Relaxed point defects in GaSc3O6 (Ia-3)

Each is one defect in a periodic cell, named by the atoms that it adds and removes. Nearby atoms may have rearranged, and its site needn't be the most stable one. Unless it was free, the lattice is the bulk crystal's, which may come from another functional.

Ga in place of one O atom (Ga9O47Sc24, charge -1), loosely relaxed in r2SCAN:
80
Lattice="0 0 -9.6992 0 9.6992 0 9.6992 0 0" pbc="T T T"
Sc 7.267 2.004 -9.675
Ga 4.852 4.817 -9.696
Sc 7.268 6.882 -9.688
Ga 0.023 9.659 -9.654
Sc 2.427 2.769 -9.563
Ga 9.686 4.89 -9.629
O 3.649 1.239 -8.924
O 6.205 3.57 -8.801
O 1.31 6.172 -8.826
O 8.381 8.405 -8.833
O 8.886 1.293 -8.513
O 4.015 8.322 -8.504
O 6.118 0.798 -8.439
O 0.81 3.623 -8.433
O 5.725 6.145 -8.438
O 3.61 3.963 -8.32
O 8.433 5.756 -8.31
O 1.282 8.807 -8.314
Sc 4.931 2.384 -7.66
Sc 0.005 7.313 -7.619
Sc 2.894 0.022 -7.359
Sc 2.068 4.936 -7.307
Sc 7.578 9.666 -7.308
Sc 6.917 4.833 -7.249
O 1.743 1.521 -6.918
Sc 9.685 2.444 -6.911
Sc 4.833 7.259 -6.922
O 4.248 1.201 -6.17
O 7.944 1.491 -6.167
O 3.6 5.75 -6.174
O 6.106 8.719 -6.177
O 5.677 3.551 -6.095
O 8.453 4.088 -6.077
O 0.905 6.319 -6.092
O 8.745 8.358 -6.03
O 1.387 3.83 -5.756
O 6.16 6.067 -5.703
O 3.481 8.437 -5.748
Sc 2.674 2.298 -5.219
Sc 7.227 2.778 -4.873
Ga 0.039 4.93 -4.899
Ga 4.859 4.867 -4.828
Sc 2.449 6.922 -4.827
Sc 7.208 7.53 -4.8
Ga 4.864 9.66 -4.846
Ga 9.48 9.406 -4.608
Ga 0.486 1.783 -4.033
O 3.594 3.648 -3.981
O 6.212 1.215 -3.941
O 8.391 5.97 -3.94
O 1.328 8.399 -3.878
O 3.555 0.909 -3.632
O 3.969 6.175 -3.568
O 5.67 8.35 -3.596
O 8.851 3.244 -3.522
O 6.118 3.952 -3.485
O 1.266 5.679 -3.505
O 8.318 8.495 -3.319
Sc 4.835 2.388 -2.8
Sc 0.038 7.163 -2.683
Sc 2.067 0.07 -2.445
Sc 2.779 4.783 -2.406
Sc 7.648 4.75 -2.396
Sc 6.908 9.68 -2.4
Sc 4.834 7.246 -2.048
Sc 9.697 2.428 -1.678
O 3.588 8.825 -1.382
O 8.413 0.813 -1.278
O 5.731 1.317 -1.28
O 6.113 5.69 -1.335
O 3.967 3.477 -1.229
O 1.271 4.021 -1.213
O 8.818 6.129 -1.204
O 0.878 8.369 -1.224
O 3.512 6.085 -0.859
O 6.171 8.406 -0.877
O 1.386 1.219 -0.783
O 8.295 3.626 -0.776
Ga 4.868 9.671 -0.055
Sc 2.428 7.655 -0.013
